Relaxed surfaces of BPd6 (R-3)

Miller indices refer to the conventional cell with roughly a = 4.9 Å, c = 14.2 Å. A slab's termination, or an adsorbate's site, needn't be the most stable one. Unless it was free, the lattice is the bulk crystal's, which may come from another functional.

A (0001) slab (2 B and 12 Pd atoms), relaxed in r2SCAN:
14
Lattice="4.8821 0 0 -2.441 4.228 0 0 0 21.4954" pbc="T T F"
Pd 1.672 0.001 7.172
Pd 4.045 1.447 7.172
Pd 1.606 2.78 7.172
B 0 0 8.35
Pd 0.825 1.433 9.588
Pd -1.613 2.797 9.588
Pd 0.788 4.226 9.588
Pd 1.613 0.022 11.907
Pd 4.057 1.386 11.907
Pd 1.653 2.821 11.907
B 0 2.819 13.145
Pd 3.276 0.039 14.323
Pd 0.837 1.371 14.323
Pd 3.21 2.818 14.323

A (0001) slab with H added as an adsorbate (6 B, 1 H and 36 Pd atoms), relaxed in r2SCAN with the first 21 atoms held:
43
Lattice="0 8.456 0 -7.3231 4.228 0 0 0 21.4954" pbc="T T F"
Pd -0.837 1.447 5.922
Pd -3.276 2.78 5.922
Pd -5.651 4.229 5.922
Pd -0.769 4.229 5.922
Pd -3.278 5.675 5.922
Pd -5.717 7.008 5.922
Pd -0.835 7.008 5.922
Pd -3.21 8.457 5.922
Pd -5.719 9.903 5.922
B 0 0 7.1
B -2.441 4.228 7.1
B -4.882 8.456 7.1
Pd -1.613 2.797 8.338
Pd -4.094 4.226 8.338
Pd -6.498 5.661 8.338
Pd -1.616 5.661 8.338
Pd -4.054 7.025 8.338
Pd -6.535 8.454 8.338
Pd -1.653 8.454 8.338
Pd -4.057 9.889 8.338
Pd -6.495 11.253 8.338
Pd -0.821 1.388 10.656
Pd -3.221 2.817 10.655
Pd -5.711 4.245 10.656
Pd -0.829 4.258 10.655
Pd -3.273 5.609 10.655
Pd -5.67 7.046 10.674
Pd -0.791 7.051 10.656
Pd -3.267 8.479 10.674
Pd -5.709 9.843 10.674
B -4.862 2.83 11.887
B -0.02 2.831 11.887
B -2.442 7.023 11.887
Pd -1.672 2.823 13.082
Pd -4.042 4.265 13.082
Pd -6.451 5.622 13.092
Pd -1.609 5.596 13.082
Pd -4.098 7.053 13.09
Pd -6.489 8.478 13.09
Pd -1.643 8.514 13.092
Pd -4.059 9.837 13.09
Pd -6.552 11.232 13.092
H 0 0 13.828

A (0001) slab with H added as an adsorbate (6 B, 1 H and 36 Pd atoms), relaxed in r2SCAN with the first 21 atoms held:
43
Lattice="0 8.456 0 -7.3231 4.228 0 0 0 21.4954" pbc="T T F"
Pd -0.837 1.447 5.922
Pd -3.276 2.78 5.922
Pd -5.651 4.229 5.922
Pd -0.769 4.229 5.922
Pd -3.278 5.675 5.922
Pd -5.717 7.008 5.922
Pd -0.835 7.008 5.922
Pd -3.21 8.457 5.922
Pd -5.719 9.903 5.922
B 0 0 7.1
B -2.441 4.228 7.1
B -4.882 8.456 7.1
Pd -1.613 2.797 8.338
Pd -4.094 4.226 8.338
Pd -6.498 5.661 8.338
Pd -1.616 5.661 8.338
Pd -4.054 7.025 8.338
Pd -6.535 8.454 8.338
Pd -1.653 8.454 8.338
Pd -4.057 9.889 8.338
Pd -6.495 11.253 8.338
Pd -0.816 1.401 10.657
Pd -3.227 2.82 10.668
Pd -5.71 4.253 10.667
Pd -0.83 4.257 10.659
Pd -3.27 5.606 10.653
Pd -5.66 7.049 10.659
Pd -0.787 7.053 10.667
Pd -3.263 8.481 10.667
Pd -5.705 9.846 10.664
B -4.882 2.821 11.903
B -2.456 7.022 11.885
B -7.306 7.072 11.882
Pd -1.638 2.817 13.138
Pd -4.045 4.277 13.082
Pd -6.504 5.63 13.144
Pd -1.6 5.604 13.083
Pd -4.114 7.052 13.081
Pd -6.48 8.515 13.08
Pd -1.614 8.489 13.08
Pd -4.041 9.847 13.092
Pd -6.543 11.288 13.09
H -0.723 1.565 13.984

A (0001) slab with H added as an adsorbate (6 B, 1 H and 36 Pd atoms), relaxed in r2SCAN with the first 21 atoms held:
43
Lattice="0 8.456 0 -7.3231 4.228 0 0 0 21.4954" pbc="T T F"
Pd -0.837 1.447 5.922
Pd -3.276 2.78 5.922
Pd -5.651 4.229 5.922
Pd -0.769 4.229 5.922
Pd -3.278 5.675 5.922
Pd -5.717 7.008 5.922
Pd -0.835 7.008 5.922
Pd -3.21 8.457 5.922
Pd -5.719 9.903 5.922
B 0 0 7.1
B -2.441 4.228 7.1
B -4.882 8.456 7.1
Pd -1.613 2.797 8.338
Pd -4.094 4.226 8.338
Pd -6.498 5.661 8.338
Pd -1.616 5.661 8.338
Pd -4.054 7.025 8.338
Pd -6.535 8.454 8.338
Pd -1.653 8.454 8.338
Pd -4.057 9.889 8.338
Pd -6.495 11.253 8.338
Pd -0.826 1.387 10.687
Pd -3.228 2.819 10.669
Pd -0.826 4.249 10.687
Pd -5.71 4.251 10.669
Pd -3.27 5.607 10.653
Pd -5.67 7.047 10.687
Pd -0.781 7.048 10.654
Pd -3.273 8.484 10.653
Pd -5.709 9.841 10.669
B -2.442 7.047 11.834
B -4.882 2.818 11.907
B -7.322 7.046 11.93
Pd -1.669 2.816 13.105
Pd -4.051 4.262 13.088
Pd -6.486 5.601 13.105
Pd -1.626 5.639 13.143
Pd -4.068 7.044 13.143
Pd -6.489 8.493 13.105
Pd -1.63 8.455 13.143
Pd -4.046 9.832 13.088
Pd -6.547 11.271 13.089
H -2.443 7.047 14.044

A (0001) slab with O added as an adsorbate (6 B, 1 O and 36 Pd atoms), relaxed in r2SCAN with the first 21 atoms held:
43
Lattice="0 8.456 0 -7.3231 4.228 0 0 0 21.4954" pbc="T T F"
Pd -0.837 1.447 5.922
Pd -3.276 2.78 5.922
Pd -5.651 4.229 5.922
Pd -0.769 4.229 5.922
Pd -3.278 5.675 5.922
Pd -5.717 7.008 5.922
Pd -0.835 7.008 5.922
Pd -3.21 8.457 5.922
Pd -5.719 9.903 5.922
B 0 0 7.1
B -2.441 4.228 7.1
B -4.882 8.456 7.1
Pd -1.613 2.797 8.338
Pd -4.094 4.226 8.338
Pd -6.498 5.661 8.338
Pd -1.616 5.661 8.338
Pd -4.054 7.025 8.338
Pd -6.535 8.454 8.338
Pd -1.653 8.454 8.338
Pd -4.057 9.889 8.338
Pd -6.495 11.253 8.338
Pd -3.222 2.814 10.648
Pd -0.826 4.258 10.648
Pd -3.274 5.611 10.648
Pd -0.814 1.39 10.65
Pd -5.712 4.237 10.65
Pd -5.657 7.034 10.695
Pd -0.797 7.056 10.65
Pd -3.263 8.495 10.695
Pd -5.726 9.838 10.695
B -4.851 2.833 11.882
B -0.028 2.839 11.882
B -2.444 7.013 11.882
Pd -1.68 2.82 13.075
Pd -4.041 4.273 13.075
Pd -1.602 5.591 13.075
Pd -6.436 5.654 13.122
Pd -4.096 7.056 13.091
Pd -6.487 8.475 13.091
Pd -1.678 8.511 13.122
Pd -4.063 9.836 13.091
Pd -6.532 11.203 13.122
O 0 0 14.221

A (0001) slab with O added as an adsorbate (6 B, 1 O and 36 Pd atoms), relaxed in r2SCAN with the first 21 atoms held:
43
Lattice="0 8.456 0 -7.3231 4.228 0 0 0 21.4954" pbc="T T F"
Pd -0.837 1.447 5.922
Pd -3.276 2.78 5.922
Pd -5.651 4.229 5.922
Pd -0.769 4.229 5.922
Pd -3.278 5.675 5.922
Pd -5.717 7.008 5.922
Pd -0.835 7.008 5.922
Pd -3.21 8.457 5.922
Pd -5.719 9.903 5.922
B 0 0 7.1
B -2.441 4.228 7.1
B -4.882 8.456 7.1
Pd -1.613 2.797 8.338
Pd -4.094 4.226 8.338
Pd -6.498 5.661 8.338
Pd -1.616 5.661 8.338
Pd -4.054 7.025 8.338
Pd -6.535 8.454 8.338
Pd -1.653 8.454 8.338
Pd -4.057 9.889 8.338
Pd -6.495 11.253 8.338
Pd -3.27 5.605 10.624
Pd -0.802 1.423 10.662
Pd -3.214 2.826 10.685
Pd -5.712 4.267 10.682
Pd -0.821 4.265 10.667
Pd -5.653 7.057 10.662
Pd -0.779 7.076 10.664
Pd -3.246 8.503 10.666
Pd -5.698 9.855 10.66
B -4.882 2.825 11.906
B -2.479 6.984 11.862
B -7.291 7.082 11.87
Pd -4.045 4.284 13.08
Pd -1.603 5.591 13.061
Pd -4.125 7.045 13.062
Pd -6.471 8.528 13.076
Pd -1.623 8.462 13.051
Pd -4.039 9.864 13.104
Pd -6.529 11.293 13.102
Pd -1.609 2.86 13.227
Pd -6.487 5.676 13.24
O -0.849 1.382 14.362
